Relaxed structures: Cmc21 Si2N2O(110) on Fm-3m HfO2(110)

2 cells of Si2N2O(110) on 3 of HfO2(110), with [001] along [001]; the film is strained by +3.9% and +2.4% in the plane and −1.9% along its normal. The learned potential PET-MAD placed the film on the substrate, for up to three pairs of terminations. DFT then relaxed up to 6 Å on each side of the interface, with the rest of the substrate held and the rest of the film rigid, and the same atoms of each slab alone.

The strained slab of Cmc21 Si2N2O(110) alone (32 N, 16 O and 32 Si atoms), relaxed in r2SCAN+rVV10:
80
Lattice="0 5.0379 0 -10.6871 0 0 0 0 30.24" pbc="T T F"
N -8.074 1.137 6.747
N -2.731 1.137 6.747
Si -8.445 2.636 7.169
Si -3.101 2.636 7.169
O -9.95 3.175 7.282
O -4.606 3.175 7.282
N -7.247 3.651 7.796
N -1.904 3.651 7.796
Si -7.507 0.338 8.088
Si -2.164 0.337 8.089
Si -5.816 2.829 8.369
Si -0.472 2.829 8.369
N -6.013 1.115 8.668
N -0.669 1.115 8.668
O -8.663 0.422 9.28
O -3.319 0.421 9.28
Si -10.227 0.299 9.735
Si -4.883 0.299 9.735
N -10.672 3.638 9.819
N -5.328 3.638 9.819
N -10.345 1.121 11.257
N -5.002 1.121 11.257
Si -5.41 2.815 11.347
Si -0.067 2.815 11.347
O -6.934 3.001 11.895
O -1.591 3.001 11.895
N -9.607 3.629 12.385
N -4.264 3.629 12.385
Si -9.864 0.299 12.709
Si -4.52 0.299 12.709
Si -8.169 2.815 12.947
Si -2.826 2.815 12.947
N -8.427 1.108 13.273
N -3.083 1.108 13.273
O -5.752 0.485 13.768
O -0.408 0.485 13.768
Si -7.282 0.298 14.315
Si -1.939 0.298 14.315
N -7.697 3.639 14.402
N -2.353 3.639 14.402
N -7.385 1.12 15.836
N -2.042 1.12 15.836
Si -7.793 2.819 15.924
Si -2.449 2.819 15.924
O -9.32 3.001 16.476
O -3.977 3.001 16.476
N -6.65 3.629 16.966
N -1.306 3.629 16.966
Si -6.906 0.299 17.291
Si -1.563 0.299 17.291
Si -10.555 2.815 17.528
Si -5.212 2.815 17.528
N -5.469 1.108 17.855
N -0.126 1.108 17.855
O -8.138 0.485 18.35
O -2.794 0.485 18.35
Si -9.665 0.294 18.891
Si -4.322 0.294 18.891
N -10.07 3.639 18.978
N -4.727 3.639 18.978
N -9.754 1.117 20.416
N -4.411 1.117 20.416
Si -10.19 2.815 20.498
Si -4.846 2.815 20.498
O -6.406 2.95 20.962
O -1.062 2.95 20.962
N -9.058 3.632 21.559
N -3.714 3.632 21.559
Si -9.262 0.308 21.866
Si -3.918 0.308 21.866
Si -7.571 2.853 22.145
Si -2.228 2.853 22.145
N -7.825 1.13 22.427
N -2.481 1.13 22.427
O -10.47 0.654 22.955
O -5.126 0.654 22.955
Si -6.632 0.112 23.051
Si -1.288 0.112 23.051
N -7.012 3.657 23.491
N -1.669 3.657 23.491
